Relaxed surfaces of Hf2Al4C5 (R-3m)

Miller indices refer to the conventional cell with roughly a = 3.3 Å, c = 40.8 Å. A slab's termination, or an adsorbate's site, needn't be the most stable one. Unless it was free, the lattice is the bulk crystal's, which may come from another functional.

A (0001) slab with N added as an adsorbate (Al12C15Hf6N), relaxed in RPBE with the first 21 atoms held:
34
Lattice="0 5.806 0 -5.0282 2.903 0 0 0 26.8717" pbc="T T F"
Al 0 0 6.347
Al -1.676 2.903 6.347
Al -3.352 5.806 6.347
C -3.352 1.935 6.546
C 0 1.935 6.546
C -1.676 4.838 6.546
Al -3.352 1.935 8.534
Al 0 1.935 8.534
Al -1.676 4.838 8.534
C 0 0 9.454
C -1.676 2.903 9.454
C -3.352 5.806 9.454
Hf -1.676 0.968 10.844
Hf -3.352 3.871 10.844
Hf 0 3.871 10.844
C -3.352 1.935 12.186
C 0 1.935 12.186
C -1.676 4.838 12.186
Hf 0 0 13.527
Hf -1.676 2.903 13.527
Hf -3.352 5.806 13.527
C -1.675 0.977 14.929
C -3.343 3.867 14.929
C -0.003 3.869 15.017
Al -3.339 1.943 15.781
Al -5.018 4.783 15.842
Al -1.719 4.875 15.842
C -3.44 7.691 17.745
C -0.009 1.879 17.85
C -1.73 4.859 17.85
Al -0.161 3.778 17.938
Al -3.363 3.915 18.242
Al -1.643 6.742 18.242
N -2.923 2.183 19.018

A (0001) slab with N added as an adsorbate (Al12C15Hf6N), relaxed in RPBE with the first 21 atoms held:
34
Lattice="0 5.806 0 -5.0282 2.903 0 0 0 26.8717" pbc="T T F"
Al 0 0 6.347
Al -1.676 2.903 6.347
Al -3.352 5.806 6.347
C -3.352 1.935 6.546
C 0 1.935 6.546
C -1.676 4.838 6.546
Al -3.352 1.935 8.534
Al 0 1.935 8.534
Al -1.676 4.838 8.534
C 0 0 9.454
C -1.676 2.903 9.454
C -3.352 5.806 9.454
Hf -1.676 0.968 10.844
Hf -3.352 3.871 10.844
Hf 0 3.871 10.844
C -3.352 1.935 12.186
C 0 1.935 12.186
C -1.676 4.838 12.186
Hf 0 0 13.527
Hf -1.676 2.903 13.527
Hf -3.352 5.806 13.527
C -3.34 3.864 14.929
C 0 3.884 14.932
C -1.688 6.767 14.932
Al 0 1.935 15.712
Al -3.353 1.936 15.896
Al -1.677 4.839 15.896
C -0.008 1.94 17.583
C -3.358 1.939 17.94
C -1.682 4.842 17.94
Al -0.006 3.901 18.248
Al -1.705 6.764 18.248
Al -3.338 3.863 18.254
N -0.001 1.936 19.004
